Relaxed structures: Pnnm CaCl2(010) on R-3m B6P(10-11)

2 cells of CaCl2(010) on 2 of B6P(10-11), with [100] along [1-210]; the film is strained by +3.8% and −3.7% in the plane and +0.5% along its normal. The learned potential PET-MAD placed the film on the substrate, for up to three pairs of terminations. DFT then relaxed up to 6 Å on each side of the interface, with the rest of the substrate held and the rest of the film rigid, and the same atoms of each slab alone.

The interface (96 B, 12 Ca, 24 Cl and 16 P atoms), relaxed in r2SCAN+rVV10:
148
Lattice="-3.4073 4.905 0 -7.0609 -4.905 0 0 0 51.2" pbc="T T F"
P -6.013 -0.545 6.535
P -4.186 4.36 6.535
B -8.741 -2.436 7.324
B -3.507 -2.436 7.324
B -8.269 1.526 7.381
B -3.035 1.526 7.381
B -5.042 -1.701 7.733
B -6.76 0.77 7.732
B -1.526 0.77 7.732
B -3.215 3.204 7.733
B -7.638 -2.868 8.606
B -8.76 -1.252 8.606
B -3.526 -1.252 8.606
B -5.811 2.037 8.606
B -5.945 -2.987 8.677
B -8.285 0.376 8.678
B -3.051 0.376 8.678
B -4.118 1.918 8.677
B -4.987 -1.753 9.512
B -6.792 0.843 9.511
B -1.558 0.843 9.511
B -3.161 3.152 9.512
B -8.653 -2.376 9.975
B -3.419 -2.375 9.975
B -4.878 -3.388 10.16
B -3.051 1.517 10.16
P -5.971 -0.512 10.565
P -0.737 -0.512 10.565
P -7.657 -1.683 11.452
P -2.422 -1.683 11.452
B -5.337 -3.707 11.823
B -3.51 1.198 11.823
B -6.808 -4.729 12.031
B -4.981 0.176 12.031
B -6.832 -3.048 12.499
B -8.648 -0.434 12.499
B -3.414 -0.434 12.499
B -5.005 1.857 12.499
B -5.337 -2.566 13.311
B -7.674 0.799 13.311
B -2.44 0.799 13.311
B -3.51 2.339 13.311
B -4.885 -0.899 13.433
B -5.955 0.641 13.433
B -0.721 0.641 13.433
B -3.058 4.006 13.433
B -6.808 -3.031 14.244
B -8.624 -0.417 14.244
B -3.39 -0.417 14.244
B -4.981 1.874 14.244
B -5.241 -3.641 14.712
B -3.414 1.264 14.712
B -6.712 -4.663 14.92
B -4.885 0.242 14.92
P -7.799 -1.782 15.292
P -2.565 -1.782 15.292
P -4.249 -2.952 16.189
P -2.422 1.953 16.189
B -5.337 -0.071 16.561
B -0.103 -0.071 16.561
B -6.808 -1.093 16.769
B -1.574 -1.093 16.769
B -5.241 -1.703 17.237
B -6.832 0.588 17.237
B -1.598 0.588 17.237
B -3.414 3.202 17.237
B -7.163 -3.835 18.049
B -9.501 -0.47 18.049
B -4.267 -0.47 18.049
B -5.337 1.07 18.049
B -6.712 -2.168 18.171
B -7.782 -0.628 18.171
B -2.548 -0.628 18.171
B -4.885 2.737 18.171
B -5.216 -1.686 18.982
B -6.808 0.605 18.982
B -1.574 0.605 18.982
B -3.39 3.219 18.982
B -5.241 -0.005 19.45
B -0.007 -0.005 19.45
B -6.712 -1.027 19.658
B -1.478 -1.027 19.658
P -7.782 1.863 19.989
P -2.569 1.853 20.066
P -9.5 0.669 20.934
P -4.23 0.698 20.935
B -7.259 -1.402 21.23
B -6.708 2.605 21.363
B -5.272 3.606 21.378
B -8.7 -2.405 21.629
B -7.098 -3.01 21.991
B -8.708 -0.696 22.011
B -3.381 -0.654 21.987
B -5.197 1.961 22.004
B -6.095 -1.716 22.536
B -4.42 -1.91 22.602
B -7.142 -0.21 22.553
B -6.739 1.43 22.617
B -1.986 -0.253 23.094
B -1.4 1.461 23.121
B -4.336 3.129 23.115
B -2.523 3.072 23.14
B -6.775 -2.843 23.734
B -3.628 -0.85 23.747
B -8.428 -0.483 23.772
B -5.475 1.817 23.779
B -6.789 -1.094 24.02
B -3.728 -2.58 24.066
B -8.27 -2.146 24.399
B -2.162 -1.481 24.52
P -5.19 0.029 24.499
P -8.757 1.182 24.778
Cl -8.636 -2.508 26.218
Cl -4.88 0.14 26.611
Ca -2.054 -0.423 26.97
Ca -5.806 -2.665 27.342
Cl -10.22 -0.014 28.384
Cl -6.728 2.468 28.395
Cl -3.145 1.169 29.292
Cl -6.748 -1.251 29.406
Ca -9.258 -1.442 30.494
Ca -5.661 1.05 30.473
Cl -8.239 0.921 31.554
Cl -4.708 3.374 31.554
Cl -8.3 -2.758 32.646
Cl -4.769 -0.305 32.646
Ca -5.762 -2.645 33.727
Ca -2.231 -0.193 33.727
Cl -10.159 -0.081 34.806
Cl -6.629 2.371 34.806
Cl -6.691 -1.307 35.899
Cl -3.16 1.146 35.899
Ca -9.23 -1.419 36.979
Ca -5.7 1.034 36.979
Cl -8.239 0.921 38.059
Cl -4.708 3.374 38.059
Cl -8.3 -2.758 39.15
Cl -4.769 -0.305 39.15
Ca -5.765 -2.64 40.225
Ca -2.235 -0.188 40.225
Cl -10.127 -0.127 41.236
Cl -6.597 2.326 41.236
Cl -6.632 -1.388 42.459
Cl -3.102 1.065 42.459
Ca -9.271 -1.359 43.463
Ca -5.74 1.093 43.463
Cl -8.078 0.693 44.714
Cl -4.548 3.145 44.714

The strained slab of Pnnm CaCl2(010) alone (12 Ca and 24 Cl atoms), relaxed in r2SCAN+rVV10:
36
Lattice="-3.4073 4.905 0 -7.0609 -4.905 0 0 0 32" pbc="T T F"
Cl -8.102 -3.005 6.638
Cl -4.583 -0.543 6.648
Ca -5.768 -2.603 7.894
Ca -2.24 -0.149 7.894
Cl -10.071 -0.177 8.895
Cl -6.538 2.273 8.892
Cl -6.627 -1.369 10.117
Cl -3.094 1.082 10.122
Ca -9.201 -1.431 11.129
Ca -5.671 1.022 11.129
Cl -8.204 0.903 12.202
Cl -4.674 3.355 12.202
Cl -8.265 -2.776 13.294
Cl -4.735 -0.324 13.294
Ca -5.727 -2.663 14.374
Ca -2.197 -0.211 14.374
Cl -10.125 -0.1 15.453
Cl -6.595 2.353 15.453
Cl -6.656 -1.325 16.547
Cl -3.126 1.127 16.547
Ca -9.195 -1.437 17.627
Ca -5.665 1.016 17.627
Cl -8.204 0.903 18.706
Cl -4.674 3.355 18.706
Cl -8.265 -2.776 19.798
Cl -4.735 -0.324 19.798
Ca -5.731 -2.659 20.873
Ca -2.2 -0.206 20.873
Cl -10.093 -0.145 21.884
Cl -6.562 2.307 21.884
Cl -6.598 -1.406 23.107
Cl -3.067 1.047 23.107
Ca -9.236 -1.378 24.11
Ca -5.706 1.075 24.11
Cl -8.044 0.674 25.362
Cl -4.513 3.127 25.362
